Relaxed point defects in AlGa3As4 (P63mc)

Each is one defect in a periodic cell, named by the atoms that it adds and removes. Nearby atoms may have rearranged, and its site needn't be the most stable one. Unless it was free, the lattice is the bulk crystal's, which may come from another functional.

One As vacancy (Al6As23Ga18, charge +3), relaxed in r2SCAN+rVV10:
47
Lattice="3.9847 -6.9016 6.5656 -7.9693 0 6.5656 -3.9847 -6.9016 -6.5656" pbc="T T T"
Ga -5.991 -8.042 -3.278
Ga -2.022 -8.024 -3.276
Ga -3.99 -5.049 -3.15
As -5.997 -8.078 -0.834
As -2.051 -8.041 -0.804
As -3.992 -4.655 -0.8
Ga -4.028 -9.235 -0.022
Ga -9.941 -5.81 -0.027
Ga -5.995 -5.811 0.021
Ga -1.965 -5.756 0.004
As -2.047 -12.627 2.424
As -4.028 -9.211 2.428
As -9.913 -5.716 2.421
As -1.969 -5.668 2.439
As -3.975 -2.272 2.391
As -7.983 -9.167 2.473
As -5.977 -5.727 2.46
As -0.01 -2.273 2.455
Ga -7.958 -11.482 3.267
Al -4.005 -11.482 3.327
Ga -5.995 -8 3.291
Al -7.948 -4.578 3.321
Ga -4.007 -4.547 3.278
Al 0 -4.546 3.334
Ga -2.411 -7.783 3.417
As -7.967 -11.598 5.74
As 2.019 -8.072 5.744
As -3.973 -4.611 5.726
As -5.959 -1.189 5.727
As -3.977 -11.54 5.757
As -1.994 -8.062 5.752
As -5.931 -8.041 5.765
As -7.966 -4.609 5.75
As -0.016 -4.628 5.761
Al -7.974 -9.236 5.987
Ga -3.976 -9.257 6.548
Al 0.008 -9.23 6.494
Ga -5.966 -5.735 6.534
Ga -2.01 -5.762 6.585
Ga 1.963 -5.773 6.554
Ga -7.936 -2.325 6.578
Al -3.984 -2.331 6.571
As -3.93 -9.211 8.985
As -6.008 -5.671 8.979
As -1.988 -5.732 9.028
Ga -1.951 -8.016 9.844
Ga -5.547 -7.78 9.973

One As vacancy (Al6As23Ga18, charge -3), loosely relaxed in r2SCAN+rVV10:
47
Lattice="3.9847 -6.9016 6.5656 -7.9693 0 6.5656 -3.9847 -6.9016 -6.5656" pbc="T T T"
Ga -6 -7.966 -3.251
Ga -3.891 -4.608 -3.273
As -1.999 -8.069 -0.839
As -6.02 -7.948 -0.773
As -4.045 -4.662 -0.791
Al -0.001 -9.213 0.015
Ga -4.037 -9.146 0.021
Ga -9.955 -5.774 0.032
Ga -1.951 -5.741 -0.018
Al -3.963 -2.342 -0.004
Ga -6.159 -5.637 0.372
As -2.002 -12.573 2.441
As -0.024 -2.276 2.443
As -7.986 -9.211 2.479
As -0.016 -9.18 2.471
As -4.149 -8.984 2.475
As -9.712 -5.67 2.481
As -2.138 -5.655 2.469
As -3.947 -2.259 2.462
Al -6.991 -5.178 2.848
Al -4.033 -11.347 3.212
Ga -9.972 -7.992 3.227
Ga -4.431 -4.633 3.23
Ga -8.002 -11.488 3.295
Ga -2.039 -7.975 3.262
Ga -6.229 -7.62 3.332
Al -0.075 -4.588 3.302
As -4.031 -11.5 5.627
As -7.885 -4.698 5.554
As -1.981 -8.078 5.732
As 2.023 -8.105 5.721
As -3.989 -4.623 5.75
As -5.959 -1.171 5.728
As -7.973 -11.524 5.753
As -5.974 -8.069 5.799
As -0.024 -4.592 5.771
Ga -7.934 -2.417 6.511
Ga -3.989 -9.251 6.588
Ga -5.981 -5.768 6.646
Ga -2.03 -5.78 6.573
Ga 1.987 -5.787 6.552
Al -3.97 -2.339 6.584
As -3.843 -9.44 9.033
As -2.011 -5.721 9.023
As -6.012 -5.784 9.095
Ga -5.878 -8.161 9.819
Ga -1.987 -8.04 9.806

One As vacancy (Al6As23Ga18, charge +1), loosely relaxed in r2SCAN+rVV10:
47
Lattice="3.9847 -6.9016 6.5656 -7.9693 0 6.5656 -3.9847 -6.9016 -6.5656" pbc="T T T"
Ga -2.048 -8.067 -3.296
Ga -5.979 -7.99 -3.276
As -5.985 -8.096 -0.795
As -2.008 -8.094 -0.829
As -4.013 -4.635 -0.753
Ga -1.966 -5.788 -0.07
Ga -3.983 -9.228 0.05
Ga -10.02 -5.783 0.036
Ga -6.043 -5.804 0.011
Al -3.984 -2.312 -0.015
As -7.987 -9.151 2.444
As -1.928 -5.762 2.4
As -0.04 -2.321 2.441
As -4.027 -2.207 2.444
As -2.023 -12.591 2.456
As 0.002 -9.188 2.453
As -4.119 -9.065 2.491
As -9.947 -5.764 2.488
Ga -6.136 -7.67 3.162
Al -7.744 -4.872 3.16
Ga -7.926 -11.459 3.302
Ga -0.012 -11.484 3.309
Al -4.016 -11.435 3.303
Ga -2.024 -8.053 3.27
Al 0.056 -4.607 3.298
Ga -3.627 -4.381 3.395
As -7.985 -11.516 5.744
As -1.986 -8.071 5.723
As 1.997 -8.087 5.733
As -6.002 -8.028 5.668
As -7.925 -4.638 5.654
As -5.994 -1.161 5.745
As -4.036 -11.504 5.782
As -3.993 -4.634 5.759
As -0.001 -4.618 5.752
Al -7.97 -9.215 6.546
Ga -4.001 -9.177 6.542
Ga -7.972 -2.341 6.539
Ga -6.011 -5.8 6.607
Ga -1.982 -5.793 6.565
Ga 1.987 -5.785 6.562
Al -4.02 -2.319 6.566
As -3.928 -9.331 8.999
As -5.9 -5.772 9.045
As -1.987 -5.74 9.021
Ga -5.924 -8.121 9.852
Ga -2.065 -8.027 9.87

One As vacancy (Al6As23Ga18, charge -1), relaxed in r2SCAN+rVV10:
47
Lattice="3.9847 -6.9016 6.5656 -7.9693 0 6.5656 -3.9847 -6.9016 -6.5656" pbc="T T T"
Ga -4.035 -4.64 -3.196
As -2.001 -8.081 -0.861
As -6.018 -7.942 -0.751
As -4.131 -4.694 -0.696
Ga -1.987 -5.763 -0.083
Al -7.944 -9.204 0.037
Ga -4.026 -9.16 0
Al -4.002 -2.369 0.038
Ga -6.319 -5.68 0.475
As -2.049 -12.659 2.437
As -1.952 -5.734 2.401
As 0.006 -2.301 2.422
As 0.064 -9.239 2.453
As -3.964 -9.098 2.45
As -7.75 -8.989 2.49
As -9.962 -5.743 2.457
As -4.042 -2.514 2.511
Al -7.711 -4.796 2.865
Ga -9.91 -8.065 3.226
Ga -1.901 -8.028 3.225
Ga -7.897 -11.379 3.271
Al -4.01 -11.432 3.25
Ga -5.667 -7.465 3.302
Ga -4.21 -5.061 3.322
Al 0.002 -4.582 3.3
Ga -5.939 -1.174 3.284
Ga -2.058 -1.197 3.315
As -7.908 -4.662 5.522
As -8.019 -11.498 5.719
As -4.088 -11.465 5.681
As -1.963 -8.064 5.707
As 1.972 -8.096 5.748
As -5.989 -7.983 5.74
As -5.967 -1.165 5.749
As -3.986 -4.616 5.779
As -0.044 -4.585 5.754
Al -7.968 -9.203 6.543
Ga -4.004 -9.169 6.51
Ga 1.953 -5.768 6.543
Ga -7.964 -2.373 6.49
Ga -6.056 -12.656 6.554
Ga -2.017 -5.789 6.577
Ga -5.988 -5.728 6.649
As -3.92 -9.238 8.977
As -1.975 -5.752 9.027
As -5.921 -5.705 9.084
Ga -5.915 -8.075 9.857

One Ga vacancy (Al6As24Ga17, charge -3), loosely relaxed in r2SCAN+rVV10:
47
Lattice="3.9847 -6.9016 6.5656 -7.9693 0 6.5656 -3.9847 -6.9016 -6.5656" pbc="T T T"
Ga -5.995 -8.026 -3.184
Ga -3.959 -4.572 -3.195
As -2.012 -8.063 -0.82
As -5.985 -7.839 -0.757
As -4.203 -4.747 -0.774
Al -7.867 -9.192 -0.049
Ga -4.098 -9.185 -0.047
Al -0.017 -9.218 -0.013
Ga -2.101 -5.712 -0.038
Al -3.976 -2.442 -0.041
As -5.972 -5.715 2.24
As -7.948 -9.158 2.44
As -4.001 -9.179 2.447
As 0 -9.173 2.45
As -9.937 -5.702 2.449
As -3.972 -2.293 2.441
As -1.989 -12.622 2.454
As -2.013 -5.705 2.454
As -0.008 -2.261 2.451
Ga -7.96 -11.454 3.277
Ga -9.957 -8.007 3.276
Ga -2.011 -8.009 3.276
Ga -5.968 -7.906 3.269
Al -7.87 -4.625 3.28
Ga -4.089 -4.614 3.292
Al -0.016 -4.568 3.279
Al -3.971 -11.454 3.379
As -7.965 -11.531 5.736
As -5.975 -8.091 5.742
As -1.982 -8.095 5.746
As 1.989 -8.095 5.74
As -7.975 -4.638 5.748
As 0.001 -4.622 5.735
As -5.945 -1.166 5.741
As -3.764 -11.661 5.81
As -3.989 -4.623 5.76
Ga -5.887 -12.619 6.521
Ga -3.992 -9.347 6.506
Ga -5.98 -5.795 6.58
Ga -1.997 -5.794 6.563
Ga 1.991 -5.79 6.581
Ga -7.946 -2.323 6.551
As -3.973 -9.2 9.005
As -5.977 -5.725 9.038
As -1.966 -5.712 9.03
Ga -5.956 -8.037 9.848
Ga -1.986 -8.026 9.836

One Al vacancy (Al5As24Ga18, charge -3), relaxed in r2SCAN+rVV10:
47
Lattice="3.9847 -6.9016 6.5656 -7.9693 0 6.5656 -3.9847 -6.9016 -6.5656" pbc="T T T"
Ga -5.962 -8.002 -3.293
Ga -1.994 -8 -3.174
As -5.966 -8.086 -0.834
As -3.98 -4.642 -0.828
As -1.749 -8.22 -0.744
Ga -1.882 -12.647 -0.054
Ga -3.882 -9.165 -0.042
Ga -2.005 -5.906 -0.049
Ga -5.996 -5.775 -0.013
Al -3.98 -2.345 0.013
As -0.004 -9.163 2.235
As -1.975 -12.613 2.436
As -3.965 -9.157 2.444
As -9.971 -5.727 2.446
As -1.979 -5.749 2.445
As -7.966 -9.167 2.451
As -5.98 -5.729 2.453
As -3.985 -2.274 2.47
As 0.019 -2.269 2.453
Al -3.97 -11.461 3.269
Ga 0.006 -11.367 3.259
Ga -1.901 -8.075 3.288
Ga 1.894 -8.062 3.28
Al -7.98 -4.564 3.269
Ga -3.969 -4.592 3.278
Al 0.01 -4.582 3.268
Ga -7.99 -11.475 3.374
Ga -5.95 -8.026 3.373
As -4.011 -11.521 5.735
As 1.987 -8.079 5.749
As -7.967 -4.651 5.736
As -3.983 -4.645 5.736
As 0.028 -4.617 5.735
As -5.967 -1.178 5.738
As -7.969 -11.276 5.809
As -6.2 -8.216 5.796
As -1.99 -8.094 5.758
Ga -6.093 -12.648 6.517
Ga -4.084 -9.167 6.516
Ga -5.968 -5.91 6.519
Ga -1.971 -5.781 6.554
Ga -7.971 -2.345 6.553
Al -3.975 -2.34 6.577
As -4.01 -9.163 9.007
As -5.968 -5.742 9.005
As -1.993 -5.708 9.022
Ga -2.02 -8.015 9.845

One interstitial Ga atom (Al6As24Ga19, charge +3), loosely relaxed in r2SCAN+rVV10:
49
Lattice="3.9847 -6.9016 6.5656 -7.9693 0 6.5656 -3.9847 -6.9016 -6.5656" pbc="T T T"
Ga -2.002 -7.956 -3.152
Ga -6.088 -7.904 -3.237
Ga -3.961 -4.574 -3.239
As -5.908 -8.038 -0.807
As -3.982 -4.615 -0.81
As -1.984 -8.08 -0.748
Ga -0.077 -2.323 -0.088
Ga -1.998 -12.651 0.046
Al -0.001 -9.251 0.018
Ga -3.968 -9.249 0.031
Ga -9.96 -5.799 0.039
Ga -2.028 -5.774 0.047
Ga -5.97 -5.75 0.022
Al -4.016 -2.328 0.014
As -1.985 -12.567 2.476
As -7.912 -9.188 2.518
As -3.985 -9.187 2.468
As -0.016 -9.16 2.464
As -9.957 -5.723 2.477
As -5.975 -5.668 2.464
As -2.012 -5.75 2.483
As -3.967 -2.28 2.466
As -0.053 -2.28 2.516
Al -3.992 -11.464 3.337
Ga 1.995 -8.15 3.324
Ga -2.011 -8.026 3.321
Ga -5.854 -7.909 3.306
Al -7.98 -4.564 3.294
Ga -3.968 -4.566 3.314
Ga -5.964 -1.143 3.303
Ga -7.864 -11.532 3.386
Al -0.083 -4.614 3.377
As -5.984 -8.135 5.734
As 1.944 -8.03 5.748
As -8.001 -4.657 5.743
As -7.966 -11.554 5.799
As -3.992 -11.549 5.775
As -2.005 -8.081 5.757
As -3.977 -4.649 5.762
As -0.015 -4.638 5.799
As -5.964 -1.194 5.773
Ga -5.987 -5.85 6.48
Al -3.893 -2.318 6.509
Ga -3.976 -9.253 6.562
Ga -1.997 -5.812 6.615
Ga -5.981 -3.323 8.068
As -3.973 -9.154 9.014
As -5.976 -5.639 9.002
As -1.95 -5.76 9.056

One interstitial Ga atom (Al6As24Ga19, charge +1), relaxed in r2SCAN+rVV10:
49
Lattice="3.9847 -6.9016 6.5656 -7.9693 0 6.5656 -3.9847 -6.9016 -6.5656" pbc="T T T"
Ga -6.025 -7.975 -3.277
Ga -1.988 -7.966 -3.276
As -1.973 -8.073 -0.833
As -5.932 -8.047 -0.843
As -3.988 -4.622 -0.826
Ga -0.101 -2.267 -0.064
Al -0.013 -9.258 -0.006
Al -7.9 -9.188 -0.042
Ga -3.964 -9.219 -0.018
Ga -9.965 -5.759 0.01
Ga -5.967 -5.777 0.011
Ga -2.019 -5.788 0.012
Al -4.017 -2.337 0.016
As -1.991 -12.614 2.439
As -3.949 -9.171 2.429
As -0.019 -9.182 2.443
As -7.911 -9.137 2.459
As -9.963 -5.686 2.46
As -5.97 -5.732 2.461
As -2 -5.722 2.459
As -3.998 -2.256 2.467
As -0.036 -2.246 2.461
Ga -7.935 -11.488 3.298
Al -3.969 -11.458 3.281
Ga -0.017 -11.467 3.291
Ga 1.989 -8.11 3.286
Ga -5.891 -8.012 3.288
Ga -1.993 -8.007 3.293
Al -7.953 -4.583 3.285
Ga -3.991 -4.562 3.269
Al -0.027 -4.584 3.302
As -7.983 -11.546 5.737
As -3.971 -11.546 5.735
As -5.962 -8.188 5.716
As -2 -8.077 5.744
As 1.908 -8.053 5.722
As -7.981 -4.647 5.741
As -3.978 -4.639 5.731
As -0.012 -4.617 5.745
As -5.977 -1.149 5.74
Ga -5.972 -5.922 6.497
Ga -3.958 -9.268 6.58
Ga -1.996 -5.791 6.576
Ga 1.976 -5.771 6.558
Ga -5.987 -3.483 7.732
As -3.969 -9.192 9.027
As -5.978 -5.787 9.035
As -1.968 -5.716 9.022
Ga -2.005 -8.002 9.849

One interstitial Al atom (Al7As24Ga18, charge +3), relaxed in r2SCAN+rVV10:
49
Lattice="3.9847 -6.9016 6.5656 -7.9693 0 6.5656 -3.9847 -6.9016 -6.5656" pbc="T T T"
Ga -6.04 -7.959 -3.308
Ga -1.994 -7.945 -3.222
As -5.866 -8.028 -0.874
As -1.968 -8.08 -0.805
As -3.973 -4.606 -0.84
Al -7.814 -9.169 -0.09
Ga -0.138 -2.283 -0.1
Ga -2.004 -12.639 0.003
Al -0.01 -9.26 -0.002
Ga -3.946 -9.248 0.002
Ga -9.956 -5.802 0.041
Ga -2.04 -5.791 0.034
Ga -5.952 -5.748 -0.014
Al -4.019 -2.328 -0.009
As -1.978 -12.603 2.435
As -7.988 -9.2 2.434
As -3.969 -9.201 2.439
As -0.035 -9.161 2.438
As -5.991 -5.708 2.437
As -3.984 -2.282 2.445
As 0.032 -2.295 2.443
As -9.962 -5.694 2.477
As -2.02 -5.734 2.476
Ga -7.889 -11.513 3.343
Al -3.971 -11.483 3.303
Ga -0.003 -11.459 3.288
Ga -5.881 -7.967 3.256
Ga -2.015 -8.012 3.298
Al -7.966 -4.557 3.276
Ga -4.006 -4.567 3.28
Al -0.069 -4.597 3.34
As -3.988 -11.568 5.744
As -5.976 -8.173 5.695
As -2.011 -8.077 5.735
As 1.915 -8.008 5.695
As -7.959 -11.558 5.761
As -7.993 -4.643 5.75
As -3.999 -4.622 5.764
As -0.031 -4.632 5.764
As -5.962 -1.223 5.775
Ga -5.994 -5.91 6.473
Ga -3.959 -9.272 6.552
Ga -2.008 -5.816 6.612
Al -5.976 -3.44 7.747
As -3.971 -9.163 9.003
As -5.981 -5.66 9.005
As -1.957 -5.752 9.051
Ga -5.989 -8.114 9.82
Ga -1.987 -8.043 9.852

One interstitial Al atom (Al7As24Ga18, charge +1), relaxed in r2SCAN+rVV10:
49
Lattice="3.9847 -6.9016 6.5656 -7.9693 0 6.5656 -3.9847 -6.9016 -6.5656" pbc="T T T"
Ga -6.003 -8.018 -3.302
Al -1.94 -10.286 -2.162
As -6.007 -8.076 -0.853
As -2 -8.038 -0.853
As -4.004 -4.615 -0.88
Ga -4.036 -9.217 -0.009
Ga -9.902 -5.781 -0.05
Ga -5.967 -5.791 -0.022
Ga -2.012 -5.696 -0.016
Al -3.997 -2.337 -0.02
As -1.978 -12.635 2.411
As -7.991 -9.179 2.449
As -3.994 -9.178 2.431
As -0.018 -9.15 2.423
As -5.988 -5.734 2.428
As -2.03 -5.729 2.424
As -9.953 -5.581 2.387
As -3.987 -2.296 2.434
As -0.011 -2.247 2.428
Al -3.942 -11.47 3.244
Ga -0.029 -11.436 3.242
Ga -2.013 -8.013 3.249
Ga -9.994 -7.845 3.169
Al -0.041 -4.593 3.214
Ga -5.982 -8.019 3.269
Ga -4.007 -4.586 3.269
Al -7.939 -4.537 3.267
As -7.953 -11.547 5.687
As -3.952 -11.531 5.688
As -5.966 -8.09 5.712
As -1.986 -8.09 5.696
As 1.982 -8.117 5.696
As -3.998 -4.65 5.719
As -7.966 -4.61 5.717
As -0.032 -4.645 5.699
As -5.979 -1.174 5.724
Ga -3.972 -9.238 6.532
Ga -5.987 -5.797 6.535
Ga -2.034 -5.824 6.538
Ga 1.982 -5.839 6.534
Ga -7.972 -2.314 6.54
Al -4.001 -2.349 6.537
Al -7.944 -9.216 6.552
As -3.961 -9.166 8.983
As -1.888 -5.784 8.972
As -5.968 -5.742 8.994
Ga -3.862 -4.667 9.738
Ga -5.964 -8.045 9.814
Ga -1.983 -8.045 9.839
